Relaxed point defects in Hg5SeS4 (P3m1)

Each is one defect in a periodic cell, named by the atoms that it adds and removes. Nearby atoms may have rearranged, and its site needn't be the most stable one. Unless it was free, the lattice is the bulk crystal's, which may come from another functional.

One Hg vacancy (Hg39S32Se8), relaxed in r2SCAN+rVV10:
79
Lattice="-8.404 0 0 4.202 -7.2781 0 0 0 34.3625" pbc="T T T"
Hg -2.083 -3.622 0.002
S -4.215 -4.875 0.727
S -0.025 -4.908 0.79
S -6.334 -1.259 0.78
S -2.108 -1.198 0.765
Hg -4.23 -4.86 3.289
Hg -2.121 -1.219 3.341
Hg -0.017 -4.853 3.369
Hg -6.33 -1.237 3.359
S 2.091 -3.658 4.19
S -2.134 -3.647 4.164
S -4.227 -0.014 4.165
S -0.021 0 4.157
Hg -0.02 -7.266 6.734
Hg 4.175 -7.242 6.72
Hg -2.135 -3.634 6.738
Hg 2.094 -3.641 6.775
S -4.215 -4.847 7.613
S -0.027 -4.844 7.566
S -6.332 -1.194 7.553
S -2.118 -1.199 7.56
Hg -0.032 -4.841 10.141
Hg -2.122 -1.165 10.119
Hg -6.339 -1.128 10.11
Hg -4.211 -4.872 10.209
S -6.326 -3.59 10.893
S -0.023 -7.254 11
S -2.116 -3.6 10.957
S -0.031 0 11.052
Hg -6.329 -3.481 13.426
Hg -2.048 -3.481 13.517
Hg -4.228 -0.002 13.574
Hg -0.027 -0.03 13.665
S -4.203 -4.773 14.194
S 0.021 -4.786 14.308
S -6.306 -1.175 14.497
S -2.15 -1.165 14.511
Hg -4.483 -4.611 16.638
Hg 0.127 -4.567 16.798
Hg -2.419 -1.41 17.182
Hg -6.252 -1.188 17.158
Se 4.038 -7.227 17.563
Se -0.031 -7.039 17.987
Se -2.169 -3.84 17.953
Se -6.287 -3.59 18.189
Hg -4.226 -6.325 19.872
Hg -1.925 -3.401 20.612
Hg 0.175 -7.111 20.708
S -6.375 -0.886 21.183
Hg -6.132 -3.414 21.26
S -1.903 -0.998 21.391
S -4.004 -4.721 21.639
S 0.102 -4.693 21.569
Hg -7.454 -0.052 23.187
Hg -2.551 -1.62 23.765
Hg 0.223 -5.163 24.236
Se -4.721 -0.451 24.704
Se 2.73 -4.768 24.929
Se -2.001 -3.898 24.895
Se 3.62 -6.946 25.167
Hg -1.512 -2.981 27.229
Hg -4.114 -0.538 27.22
Hg 2.106 -4.583 27.742
Hg -3.307 -6.678 28.016
S -0.198 -5.04 28.247
S -6.365 -1.468 28.217
S -1.924 -0.854 28.37
S -3.979 -4.439 28.463
Hg -0.073 -4.914 30.794
Hg -6.26 -1.33 30.782
Hg -2.195 -1.311 30.872
Hg -4.239 -4.918 31.092
S 2.018 -3.716 31.727
S 0.006 -0.097 31.68
S -4.256 -0.049 31.719
S -2.1 -3.67 31.775
Hg 0.013 -0.027 34.235
Hg 2.05 -3.678 34.31
Hg -4.248 -0.055 34.289

One interstitial Ag atom (AgHg40S32Se8), relaxed in r2SCAN+rVV10 with the lattice free:
81
Lattice="4.2103 7.2405 0.0153 4.2272 -7.2504 -0.003 -0.0504 -0.0434 -34.4613" pbc="T T T"
Hg 2.054 -3.585 -34.434
Hg 4.156 0.002 -34.402
Hg 2.065 3.588 -34.36
S 6.28 -1.204 -33.653
S 4.148 -4.814 -33.633
S 2.041 -1.174 -33.62
S 4.185 2.423 -33.601
Hg 4.157 -4.837 -31.052
Hg 6.273 -1.213 -31.078
Hg 2.05 -1.188 -31.036
Hg 4.169 2.419 -31.015
S 6.272 -3.637 -30.257
S 2.064 -3.619 -30.244
S 4.172 -0.015 -30.243
S 8.37 -0.018 -30.234
Hg 2.055 -3.622 -27.672
Hg 6.271 -3.627 -27.688
Hg 4.161 -0.007 -27.671
Hg 8.371 -0.005 -27.663
S 4.161 -4.823 -26.862
S 2.044 -1.193 -26.864
S 6.264 -1.209 -26.856
S 4.149 2.423 -26.862
Hg 4.123 -4.876 -24.3
Hg 6.234 -1.258 -24.295
Hg 2.057 -1.172 -24.302
Hg 4.165 2.457 -24.301
S 6.245 -3.673 -23.473
S 2.058 -3.608 -23.474
S 8.35 -0.052 -23.461
S 4.165 0.013 -23.483
Hg 4.199 -7.23 -20.926
Hg 6.324 -3.615 -20.925
Hg 4.161 -0.064 -20.94
Hg 6.265 3.567 -20.904
S 4.179 -4.824 -20.077
S 2.05 -1.218 -20.076
S 6.275 -1.212 -20.062
S 4.159 2.388 -20.072
Hg 3.899 -5.189 -17.58
Hg 5.985 -1.535 -17.561
Hg 2.241 -0.861 -17.573
Hg 4.269 2.743 -17.562
Se 2.209 -3.452 -16.574
Se 4.068 6.931 -16.559
Se 6.158 -3.906 -16.532
Se 4.328 0.184 -16.478
Hg 0.131 0.22 -14.028
Hg 6.179 3.433 -13.966
Hg 2.309 3.77 -13.963
Hg 4.152 -0.251 -13.855
S 4.234 -4.708 -13.096
S 1.999 -1.282 -13.07
S 6.395 -1.145 -13.034
S 4.159 2.298 -13.003
Hg 3.953 -5.334 -10.727
Hg 6.116 -1.623 -10.581
Hg 2.065 -1.199 -10.563
Hg 4.398 2.621 -10.49
Se 4.282 0.015 -9.538
Se 1.999 3.236 -9.517
Se 2.305 -3.606 -9.444
Se 8.24 -0.283 -9.357
Ag 1.997 0.756 -8.102
Hg 2.235 3.533 -6.881
Hg 2.022 -3.442 -6.779
Hg 4.458 -0.119 -6.836
Hg 8.121 0.172 -6.445
S 2.08 -1.04 -5.997
S 4.305 2.349 -5.958
S 4.194 -4.661 -5.937
S 6.332 -1.394 -5.815
Hg 2.127 -1.12 -3.404
Hg 4.265 2.483 -3.387
Hg 4.21 -4.732 -3.348
Hg 6.305 -1.218 -3.103
S 4.226 -7.185 -2.593
S 2.114 -3.53 -2.56
S 4.214 0.06 -2.539
S 2.137 3.59 -2.506
Hg 4.231 -7.182 -0.005

One interstitial H atom (HHg40S32Se8, charge +1), loosely relaxed in r2SCAN+rVV10:
81
Lattice="8.404 0 0 4.202 7.2781 0 0 0 34.3625" pbc="T T T"
S 4.424 2.584 0.946
S 8.628 2.579 0.947
S 6.527 6.218 0.927
S 10.732 6.217 0.943
Hg 3.652 2.107 3.29
Hg 7.849 2.106 3.292
Hg 5.762 5.747 3.273
Hg 9.959 5.749 3.289
S 6.06 3.507 4.334
S 10.261 3.503 4.334
S 8.166 7.143 4.338
S 12.371 7.137 4.33
Hg 0.588 0.371 6.636
Hg 4.786 0.371 6.648
Hg 2.682 4.01 6.639
Hg 6.886 4.009 6.643
S 4.463 2.609 7.714
S 8.661 2.6 7.716
S 6.561 6.242 7.717
S 10.768 6.242 7.716
Hg 3.606 2.089 9.995
Hg 7.81 2.068 9.997
Hg 5.704 5.723 9.998
Hg 9.902 5.706 9.987
S 6.057 3.497 11.091
S 10.25 3.495 11.104
S 8.151 7.136 11.082
S 12.357 7.134 11.111
Hg 4.875 0.405 13.312
Hg 6.954 4.039 13.341
Hg 2.748 4.069 13.345
Hg 0.662 0.418 13.352
S 4.516 2.631 14.423
S 8.689 2.621 14.486
S 6.619 6.266 14.457
S 10.815 6.281 14.462
Hg 3.624 2.023 16.631
Hg 7.775 2.034 16.704
Hg 5.748 5.714 16.694
Hg 9.856 5.731 16.671
Se 10.175 3.425 17.883
Se 5.96 3.441 17.982
Se 8.089 7.112 17.991
Se 12.278 7.052 17.978
Hg 2.812 4.064 20.097
Hg 0.585 0.306 20.329
Hg 6.835 4.054 20.326
Hg 4.819 0.42 20.37
S 4.418 2.663 21.427
S 10.78 6.182 21.381
S 6.688 6.315 21.373
S 8.202 2.334 21.688
H 9.354 2.994 21.901
Hg 3.54 2.29 23.729
Hg 10.127 5.576 23.686
Hg 6.278 6.006 23.794
Hg 7.259 1.742 24.803
Se 8.404 7.267 24.874
Se 10.012 3.389 25.022
Se 5.767 3.773 25.14
Se 4.078 6.72 25.156
Hg 2.571 3.956 27.404
Hg 4.656 0.306 27.486
Hg 6.715 3.974 27.639
Hg 0.475 0.265 27.654
S 4.37 2.587 28.482
S 8.578 2.57 28.509
S 10.702 6.192 28.48
S 6.589 6.26 28.594
Hg 7.892 2.136 30.908
Hg 3.683 2.151 30.883
Hg 10.018 5.763 30.878
Hg 5.859 5.807 30.994
S 6.065 3.505 31.91
S 10.262 3.511 31.909
S 8.21 7.171 31.898
S 12.371 7.153 31.907
Hg 0.498 0.324 34.284
Hg 4.719 0.329 34.283
Hg 2.603 3.957 34.282
Hg 6.81 3.95 34.284

One interstitial H atom (HHg40S32Se8, charge -1), loosely relaxed in r2SCAN+rVV10:
81
Lattice="8.404 0 0 4.202 7.2781 0 0 0 34.3625" pbc="T T T"
S 4.413 2.521 0.837
S 8.646 2.54 0.877
S 6.555 6.142 0.859
S 10.769 6.162 0.895
Hg 7.976 1.951 3.233
Hg 3.798 2.224 3.293
Hg 10.074 5.606 3.267
Hg 5.912 5.823 3.309
S 6.159 3.447 4.123
S 8.275 7.137 4.13
S 10.356 3.454 4.425
S 12.449 7.074 4.373
Hg 6.606 3.699 6.584
Hg 8.806 7.273 6.588
Hg 0.787 0.329 6.747
Hg 2.719 4.014 6.852
S 6.649 5.989 7.526
S 4.417 2.364 7.645
S 8.612 2.547 7.659
S 10.736 6.242 7.816
H 1.013 0.232 9.85
Hg 8.077 2.014 10.018
Hg 3.959 2.158 10.147
Hg 9.787 5.821 10.137
Hg 5.609 5.94 10.243
S 6.109 3.706 10.946
S 10.342 3.502 11.024
S 8.075 7.199 11.273
S 7.227 0.463 11.719
Hg 0.59 0.083 13.305
Hg 6.787 3.995 13.341
Hg 10.761 4.09 13.395
Hg 5.163 0.506 13.489
S 8.601 2.601 14.395
S 4.408 2.722 14.357
S 6.56 6.282 14.509
S 10.698 6.103 14.818
Hg 7.887 2.088 16.662
Hg 3.852 2.165 16.657
Hg 5.504 5.794 16.717
Hg 9.596 5.526 17.052
Se 6.062 3.534 17.959
Se 12.128 7.155 18.041
Se 1.881 3.256 18.098
Se 7.936 7.238 18.067
Hg 0.66 0.444 20.309
Hg 4.853 0.414 20.371
Hg 2.74 4.086 20.409
Hg 6.907 4.067 20.364
S 4.54 2.657 21.472
S 8.69 2.655 21.46
S 6.572 6.3 21.475
S 10.786 6.287 21.514
Hg 3.721 2.109 23.749
Hg 7.871 2.071 23.725
Hg 5.69 5.759 23.741
Hg 9.879 5.706 23.774
Se 10.218 3.427 24.984
Se 6.023 3.476 24.969
Se 8.061 7.113 25.008
Se 12.257 7.103 25.018
Hg 0.631 0.373 27.385
Hg 4.823 0.354 27.383
Hg 2.682 4.008 27.374
Hg 6.869 3.994 27.378
S 4.478 2.6 28.438
S 8.675 2.607 28.449
S 6.589 6.233 28.465
S 10.793 6.235 28.468
Hg 3.747 2.096 30.793
Hg 7.915 2.07 30.785
Hg 5.79 5.743 30.804
Hg 9.963 5.723 30.791
S 6.097 3.474 31.817
S 10.297 3.468 31.811
S 8.183 7.122 31.85
S 12.383 7.114 31.858
Hg 0.58 0.295 34.212
Hg 6.75 3.848 34.229
Hg 2.624 3.941 34.166
Hg 4.709 0.218 34.254

One interstitial H atom (HHg40S32Se8, atomic moments summing to 0.7 μB), loosely relaxed in r2SCAN+rVV10:
81
Lattice="8.404 0 0 4.202 7.2781 0 0 0 34.3625" pbc="T T T"
S 6.542 6.237 0.94
S 4.439 2.596 0.961
S 8.647 2.598 0.967
S 10.743 6.236 0.958
Hg 3.637 2.099 3.283
Hg 7.831 2.095 3.285
Hg 5.748 5.742 3.26
Hg 9.944 5.737 3.277
S 6.049 3.506 4.336
S 10.251 3.498 4.34
S 8.156 7.136 4.339
S 12.361 7.132 4.334
Hg 0.596 0.371 6.634
Hg 4.792 0.369 6.643
Hg 2.692 4.014 6.638
Hg 6.889 4.013 6.64
S 4.475 2.61 7.701
S 8.674 2.608 7.699
S 6.575 6.249 7.707
S 10.78 6.249 7.707
Hg 3.629 2.095 9.997
Hg 7.824 2.075 9.988
Hg 5.727 5.732 10.005
Hg 9.927 5.711 9.994
S 6.057 3.493 11.064
S 10.249 3.486 11.074
S 8.152 7.129 11.05
S 12.356 7.133 11.081
Hg 4.819 0.372 13.335
Hg 0.625 0.417 13.359
Hg 2.72 4.045 13.352
Hg 6.93 4.008 13.351
S 4.515 2.627 14.384
S 6.614 6.264 14.397
S 10.815 6.276 14.421
S 8.691 2.623 14.468
Hg 7.778 2.041 16.728
Hg 3.699 2.069 16.657
Hg 5.823 5.773 16.702
Hg 9.928 5.763 16.69
Se 10.184 3.43 17.846
Se 5.979 3.481 17.962
Se 8.113 7.117 17.962
Se 12.31 7.056 17.964
Hg 2.81 4.076 20.076
Hg 0.517 0.276 20.386
Hg 4.757 0.379 20.414
Hg 6.765 3.994 20.389
S 4.397 2.663 21.423
S 10.777 6.168 21.385
S 6.663 6.299 21.363
S 8.199 2.323 21.757
H 9.349 2.997 21.923
Hg 3.499 2.311 23.744
Hg 10.168 5.53 23.716
Hg 6.314 5.992 23.8
Hg 7.237 1.74 24.76
Se 8.423 7.27 24.843
Se 9.969 3.363 25.087
Se 5.758 3.775 25.144
Se 4.083 6.734 25.136
Hg 4.609 0.293 27.434
Hg 2.581 3.954 27.457
Hg 0.439 0.258 27.637
Hg 6.72 3.98 27.632
S 4.401 2.575 28.508
S 8.59 2.577 28.524
S 10.694 6.219 28.495
S 6.586 6.277 28.598
Hg 3.672 2.141 30.875
Hg 7.875 2.127 30.898
Hg 10.013 5.754 30.866
Hg 5.851 5.797 30.974
S 6.055 3.503 31.936
S 10.254 3.505 31.931
S 12.366 7.146 31.929
S 8.196 7.158 31.917
Hg 4.735 0.35 34.265
Hg 0.522 0.355 34.269
Hg 2.639 3.988 34.266
Hg 6.838 3.974 34.274

One interstitial P atom (Hg40PS32Se8, charge -1), loosely relaxed in r2SCAN+rVV10:
81
Lattice="8.404 0 0 4.202 7.2781 0 0 0 34.3625" pbc="T T T"
S 4.445 2.632 0.912
S 8.635 2.624 0.886
S 6.513 6.261 0.863
S 10.713 6.297 0.857
Hg 3.654 2.082 3.244
Hg 7.846 2.084 3.205
Hg 5.802 5.698 3.198
Hg 10.002 5.723 3.186
S 8.209 7.121 4.245
S 12.413 7.125 4.226
S 6.097 3.491 4.282
S 10.289 3.509 4.263
Hg 0.676 0.326 6.538
Hg 4.88 0.293 6.573
Hg 7.004 3.924 6.623
Hg 2.789 3.957 6.59
S 6.695 6.22 7.548
S 4.619 2.571 7.563
S 8.836 2.562 7.602
S 10.918 6.225 7.586
Hg 5.979 5.761 9.925
Hg 4 2.136 9.983
Hg 10.206 5.671 9.951
Hg 8.303 2.074 10.056
S 6.377 3.484 10.878
S 8.391 7.098 10.875
S 2.165 3.477 10.989
S 4.231 7.096 11.061
Hg 6.931 4.039 13.254
Hg 9.028 7.254 13.311
Hg 0.999 0.048 13.419
Hg 2.72 3.839 13.556
S 4.722 2.417 14.082
S 8.863 2.459 14.057
S 11.023 6.178 14.341
S 6.876 6.045 14.629
Hg 4.704 1.97 16.501
Hg 8.833 2.511 16.518
Hg 10.624 6.121 16.866
Se 2.677 3.563 17.553
Hg 5.752 5.277 17.788
Se 8.392 7.037 17.806
Se 0.125 0.12 18.035
Se 6.777 2.939 18.096
Hg 2.378 3.084 20.031
Hg 4.786 0.686 20.079
Hg 4.188 6.484 20.777
Hg 6.301 4.263 20.989
S 10.331 5.673 21.106
S 2.144 0.08 21.678
S 7.899 2.027 21.731
S 4.661 2.218 21.885
P 1.585 2.095 22.104
Hg 10.373 5.548 23.525
Hg 6.123 5.702 23.643
Hg 6.625 1.871 23.982
Hg 2.426 2.021 24.809
Se 12.26 7.123 24.884
Se 8.068 7.184 25.074
Se 5.316 3.766 25.161
Se 9.444 4.139 25.451
Hg 8.574 0.402 27.356
Hg 6.663 4.019 27.379
Hg 4.36 0.405 27.56
Hg 2.518 4.261 27.644
S 8.394 2.631 28.521
S 6.257 6.31 28.45
S 4.185 2.715 28.601
S 10.485 6.507 28.69
Hg 7.549 2.058 30.8
Hg 5.591 5.732 30.758
Hg 3.365 2.128 30.877
Hg 9.767 5.733 30.946
S 5.865 3.539 31.917
S 12.215 7.144 31.899
S 7.943 7.185 31.93
S 10.026 3.525 32
Hg 0.518 0.386 34.161
Hg 4.672 0.387 34.198
Hg 2.667 4.02 34.243
Hg 6.865 4.011 34.166

One interstitial P atom (Hg40PS32Se8, atomic moments summing to 0.6 μB), loosely relaxed in r2SCAN+rVV10:
81
Lattice="8.404 0 0 4.202 7.2781 0 0 0 34.3625" pbc="T T T"
S 4.512 2.633 0.939
S 6.61 6.257 0.907
S 10.818 6.267 0.939
S 8.725 2.634 0.958
Hg 3.656 2.116 3.241
Hg 9.985 5.727 3.243
Hg 5.802 5.753 3.221
Hg 7.834 2.084 3.253
S 6.077 3.517 4.295
S 10.27 3.494 4.304
S 8.186 7.142 4.271
S 12.4 7.128 4.285
Hg 4.746 0.339 6.612
Hg 0.596 0.362 6.609
Hg 2.758 4.021 6.59
Hg 6.924 4.003 6.611
S 10.786 6.248 7.631
S 4.497 2.594 7.652
S 8.69 2.594 7.668
S 6.57 6.23 7.67
Hg 7.745 2.035 9.923
Hg 3.588 2.118 9.941
Hg 9.991 5.667 9.93
Hg 5.866 5.762 10.063
S 8.191 7.126 10.885
S 10.203 3.455 11.009
S 12.367 7.113 11.032
S 6.049 3.473 11.061
Hg 4.485 0.196 13.33
Hg 0.406 0.579 13.315
Hg 7.041 3.743 13.345
Hg 2.664 3.965 13.319
S 6.435 6.147 14.033
S 4.373 2.488 14.343
S 10.63 6.194 14.321
S 8.615 2.529 14.723
Hg 6.316 6.003 16.451
Hg 3.421 2.161 16.593
Hg 9.972 5.492 16.576
Hg 7.222 1.717 17.275
Se 5.692 3.734 17.728
Se 4.018 6.669 17.729
Se 9.968 3.325 17.949
Se 8.31 7.197 17.888
Hg 0.367 0.127 20.197
Hg 2.652 3.901 20.223
Hg 6.617 3.898 20.19
Hg 4.469 0.243 20.509
P 8.391 2.409 20.927
S 6.413 6.123 21.302
S 10.613 6.1 21.415
S 4.285 2.538 21.548
S 8.825 2.669 22.855
Hg 10.103 5.35 23.694
Hg 3.204 2.284 23.836
Hg 6.286 5.931 23.773
Se 8.423 7.268 24.79
Hg 7.182 1.681 24.905
Se 5.78 3.779 25.277
Se 4.142 6.72 25.299
Se 10.183 3.598 25.546
Hg 4.658 0.291 27.326
Hg 0.755 0.502 27.557
Hg 7.05 4.057 27.556
Hg 3.11 4.295 27.786
S 4.629 2.532 28.581
S 8.823 2.697 28.629
S 6.705 6.304 28.615
S 10.781 6.487 28.622
Hg 3.692 2.123 30.867
Hg 7.857 2.094 30.867
Hg 5.852 5.801 30.944
Hg 9.966 5.763 30.884
S 6.105 3.524 31.925
S 10.317 3.532 31.921
S 12.411 7.156 31.936
S 8.192 7.174 31.96
Hg 0.631 0.418 34.242
Hg 2.758 4.048 34.223
Hg 6.951 4.007 34.236
Hg 4.813 0.381 34.277

One interstitial Fe atom (FeHg40S32Se8, charge +2, atomic moments summing to 3.7 μB), relaxed in r2SCAN+rVV10:
81
Lattice="8.404 0 0 4.202 7.2781 0 0 0 34.3625" pbc="T T T"
Hg 4.813 0.322 0.015
S 8.548 2.575 0.84
S 4.352 2.608 0.865
S 6.564 6.21 1.016
S 10.765 6.188 0.986
Hg 8.01 2.119 3.246
Hg 3.774 2.098 3.256
Hg 5.65 5.735 3.346
Hg 9.873 5.759 3.325
S 6.124 3.473 4.247
S 10.325 3.495 4.251
S 12.332 7.178 4.35
S 8.145 7.17 4.365
Hg 6.909 4.015 6.544
Hg 0.67 0.351 6.642
Hg 2.669 4.01 6.578
Hg 4.904 0.366 6.652
S 4.481 2.62 7.644
S 8.705 2.621 7.616
S 6.642 6.221 7.665
S 10.835 6.216 7.71
Hg 3.573 2.021 9.863
Hg 7.856 2.086 9.878
Hg 5.749 5.626 9.913
Hg 10.049 5.717 10.051
S 12.414 7.121 10.919
S 6.076 3.424 11.017
S 8.186 7.116 11.04
S 10.307 3.448 11.092
Hg 4.756 0.614 13.228
Hg 7.09 4.015 13.183
Hg 0.423 0.206 13.309
Hg 2.935 3.746 13.327
S 10.762 6.173 14.037
S 8.748 2.531 14.348
S 6.587 6.199 14.332
S 4.556 2.536 14.72
Hg 5.894 5.259 16.427
Hg 10.675 6.124 16.44
Hg 7.93 2.352 16.632
Hg 3.425 1.735 17
Se 10.3 3.708 17.679
Se 4.393 7.222 17.713
Se 8.446 6.727 17.84
Se 6.045 3.346 18.129
Hg 10.736 4.255 20.107
Hg 6.728 4.803 20.054
Hg 5.027 0.093 20.199
Hg 4.143 7.128 20.24
S 4.232 2.391 21.131
S 8.675 2.391 21.207
Fe 2.265 1.319 21.469
S 10.707 6.081 21.723
S 6.298 6.34 21.841
Hg 8.569 1.939 23.627
Hg 4.361 1.956 23.597
Hg 5.048 5.365 24.721
Hg 9.198 5.415 24.826
Se 6.323 3.189 24.96
Se 7.719 0.051 25.145
Se 2.085 3.256 25.052
Se 3.483 0.125 25.217
Hg 0.454 0.324 27.578
Hg 4.69 0.334 27.637
Hg 6.454 3.815 27.733
Hg 2.265 3.885 27.715
S 8.482 2.575 28.53
S 6.449 6.183 28.487
S 4.269 2.597 28.55
S 10.659 6.206 28.582
Hg 5.703 5.839 30.913
Hg 9.863 5.816 31.018
Hg 3.934 2.207 31.084
Hg 8.086 2.174 31.06
S 10.327 3.531 31.858
S 6.143 3.572 31.862
S 8.101 7.198 32.003
S 12.325 7.161 31.97
Hg 0.601 0.28 34.334
Hg 2.394 3.933 34.322
Hg 6.631 3.979 34.326

One interstitial Fe atom (FeHg40S32Se8, atomic moments summing to 2.1 μB), loosely relaxed in r2SCAN+rVV10:
81
Lattice="8.404 0 0 4.202 7.2781 0 0 0 34.3625" pbc="T T T"
S 8.678 2.595 0.941
S 10.754 6.242 0.899
S 6.544 6.266 0.928
S 4.474 2.607 0.959
Hg 3.572 2.047 3.246
Hg 7.789 2.092 3.229
Hg 5.734 5.68 3.22
Hg 9.949 5.72 3.2
S 12.335 7.108 4.25
S 6.015 3.467 4.321
S 10.229 3.492 4.297
S 8.152 7.096 4.291
Hg 0.539 0.324 6.542
Hg 4.775 0.317 6.606
Hg 2.671 3.991 6.606
Hg 6.898 3.985 6.617
S 8.667 2.553 7.639
S 6.538 6.232 7.63
S 4.433 2.558 7.66
S 10.733 6.199 7.715
Hg 3.544 2.018 9.938
Hg 7.834 1.964 9.913
Hg 5.673 5.726 9.912
Hg 9.986 5.691 10.081
S 5.997 3.416 10.829
S 12.32 7.065 11.042
S 10.248 3.429 11.119
S 8.129 7.091 11.067
Hg 6.877 3.932 13.047
Hg 4.555 0.456 13.391
Hg 0.197 0.084 13.547
Hg 2.741 3.721 13.462
S 8.526 2.513 14.261
S 6.454 6.054 14.271
S 10.535 6.066 14.287
S 4.297 2.413 14.835
Hg 7.511 2.452 16.48
Hg 5.906 5.186 16.492
Hg 10.366 5.937 16.792
Se 0.096 0.004 17.077
Hg 3.345 1.857 17.35
Se 5.977 3.379 18.212
Se 10.134 3.683 18.237
Se 8.306 6.838 18.284
Hg 0.487 0.123 19.524
Hg 5.055 0.475 20.523
Hg 2.904 4.065 20.511
Hg 7.447 4.179 20.677
S 4.672 2.686 21.601
S 10.965 6.282 21.751
S 6.596 6.397 21.84
S 8.908 2.29 21.851
Fe 0.493 0.106 22.007
Hg 3.585 2.077 23.771
Hg 7.651 2.602 23.915
Hg 5.683 5.554 24.06
Hg 10.013 5.775 24.082
Se 8.074 0.021 24.923
Se 8.049 7.128 25.123
Se 10.244 3.43 25.17
Se 5.894 3.454 25.489
Hg 0.432 0.325 27.363
Hg 4.766 0.545 27.439
Hg 2.844 4.023 27.511
Hg 7.177 4.241 27.785
S 10.73 6.289 28.473
S 8.788 2.568 28.576
S 6.514 6.453 28.613
S 4.575 2.675 28.683
Hg 10.018 5.801 30.803
Hg 3.556 2.06 30.91
Hg 7.834 2.158 30.851
Hg 5.722 5.729 30.893
S 10.246 3.562 31.918
S 8.172 7.11 31.921
S 12.342 7.181 31.902
S 6.052 3.514 31.955
Hg 0.527 0.352 34.223
Hg 4.774 0.4 34.216
Hg 2.723 3.993 34.219
Hg 6.955 4.045 34.24

One interstitial Fe atom (FeHg40S32Se8, charge +1, atomic moments summing to 2.9 μB), loosely relaxed in r2SCAN+rVV10:
81
Lattice="8.404 0 0 4.202 7.2781 0 0 0 34.3625" pbc="T T T"
S 10.72 6.24 0.886
S 6.517 6.25 0.909
S 4.512 2.566 1.028
S 8.708 2.557 1.006
Hg 3.558 2.08 3.333
Hg 7.763 2.12 3.313
Hg 5.869 5.71 3.267
Hg 10.08 5.752 3.259
S 12.403 7.116 4.234
S 8.213 7.106 4.283
S 6.037 3.513 4.393
S 10.241 3.526 4.356
Hg 0.486 0.335 6.564
Hg 4.756 0.362 6.609
Hg 2.762 4.016 6.652
Hg 7.013 4.036 6.678
S 6.559 6.288 7.621
S 4.504 2.585 7.695
S 8.734 2.562 7.676
S 10.754 6.245 7.691
Hg 3.531 2.041 9.938
Hg 7.811 2.014 9.933
Hg 5.727 5.754 9.896
Hg 10.046 5.739 10.054
S 6 3.464 10.864
S 8.162 7.113 11.041
S 12.361 7.098 11.027
S 10.255 3.474 11.099
Hg 6.962 4.039 13.034
Hg 4.61 0.52 13.33
Hg 2.802 3.797 13.398
Hg 0.317 0.206 13.472
S 10.61 6.145 14.218
S 8.589 2.602 14.256
S 6.519 6.143 14.276
S 4.38 2.495 14.764
Hg 7.507 2.509 16.448
Hg 5.918 5.249 16.475
Hg 10.164 5.856 16.635
Se 12.558 7.257 16.979
Hg 3.332 1.892 17.123
Se 10.075 3.629 18.109
Se 8.195 6.875 18.143
Se 5.918 3.401 18.18
Hg 0.529 0.323 19.326
Hg 2.803 4.241 20.347
Hg 5.075 0.361 20.365
Hg 7.036 4.074 20.778
S 4.573 2.667 21.278
S 8.776 2.402 21.626
S 10.981 6.346 21.65
S 6.47 6.418 21.612
Fe 0.368 0.213 21.82
Hg 4.066 2.399 23.642
Hg 7.923 1.875 23.964
Hg 5.628 5.964 23.975
Hg 9.404 5.364 24.8
Se 6.216 3.603 24.991
Se 3.757 0.143 25.117
Se 2.025 3.084 25.208
Se 12.114 6.985 25.361
Hg 6.747 3.845 27.542
Hg 4.621 0.253 27.645
Hg 0.613 0.418 27.693
Hg 2.722 3.981 27.669
S 4.509 2.548 28.626
S 8.653 2.654 28.639
S 6.555 6.153 28.553
S 10.726 6.226 28.594
Hg 7.827 2.112 30.985
Hg 3.701 2.169 31.008
Hg 10.043 5.708 30.972
Hg 5.915 5.779 30.978
S 8.215 7.146 31.912
S 12.411 7.119 31.897
S 6.08 3.528 32.016
S 10.28 3.484 32.02
Hg 0.419 0.327 34.286
Hg 4.631 0.346 34.301
Hg 2.777 3.97 34.348
Hg 6.979 3.99 34.354

One interstitial Al atom (AlHg40S32Se8, charge +3), relaxed in r2SCAN+rVV10:
81
Lattice="8.404 0 0 4.202 7.2781 0 0 0 34.3625" pbc="T T T"
S 4.407 2.731 0.623
S 8.533 2.878 0.609
S 10.789 6.208 0.708
S 6.566 6.435 0.98
Hg 7.226 2.959 2.599
Hg 10.123 5.02 2.649
Hg 3.789 2.011 2.822
Hg 5.599 5.895 3.385
S 7.995 0.479 3.924
S 5.709 3.624 4.283
S 3.059 0.618 4.612
S 9.68 4.038 4.73
Al 1.179 1.796 5.024
Hg 11.32 7.013 6.045
Hg 7.605 3.822 7.113
S 8.959 1.824 7.214
S 6.132 5.713 7.351
Hg 3.451 0.226 7.551
S 4.792 2.146 7.841
Hg 3.215 3.949 7.802
S 10.382 5.997 7.961
Hg 5.69 5.563 10.152
S 8.306 0.13 10.497
Hg 5.409 1.953 10.524
Hg 1.328 1.999 10.712
S 7.067 3.652 10.743
S 3.914 0.166 11.111
Hg 9.612 5.598 11.052
S 2.754 3.794 11.165
Hg 11.966 7.192 12.948
Hg 7.357 3.954 13.767
Hg 3.339 0.259 13.896
S 8.86 2.091 13.994
S 4.686 2.222 14.198
S 5.954 5.834 14.238
Hg 3.124 4.071 14.348
S 10.386 6.169 14.505
Hg 8.973 1.926 16.461
Hg 5.113 1.901 16.619
Hg 9.476 5.344 17.646
Se 3.698 0.051 17.788
Se 2.424 3.217 17.843
Se 12.281 7.073 17.825
Hg 5.535 5.157 17.863
Se 6.819 2.992 18.149
Hg 8.524 0.749 20.084
Hg 4.233 0.248 20.379
Hg 3.004 4.042 20.647
S 6.415 6.029 21.217
S 10.545 6.224 21.248
S 4.664 2.463 21.399
Hg 7.575 3.947 21.471
S 8.982 2.091 21.963
Hg 10.013 5.607 23.607
Hg 6.068 6.425 23.625
Hg 3.691 2.427 23.725
Hg 7.328 1.662 24.746
Se 4.151 0.027 24.789
Se 5.969 3.792 24.899
Se 10.1 3.437 24.973
Se 4.12 6.66 25.251
Hg 4.785 0.371 27.308
Hg 2.652 4.14 27.3
Hg 6.68 4.042 27.384
Hg 0.781 0.523 27.624
S 4.387 2.624 28.325
S 8.563 2.737 28.443
S 10.787 6.335 28.415
S 6.652 6.247 28.549
Hg 3.632 2.009 30.609
Hg 9.784 5.797 30.622
Hg 7.747 2.156 30.748
Hg 5.503 5.877 30.751
S 10.212 3.497 31.547
S 5.925 3.595 31.739
S 8.085 7.141 31.815
S 12.244 7.266 31.937
Hg 2.632 4.105 33.732
Hg 6.715 4.466 33.876
Hg 4.789 0.431 34.074
Hg 0.679 0.537 34.181
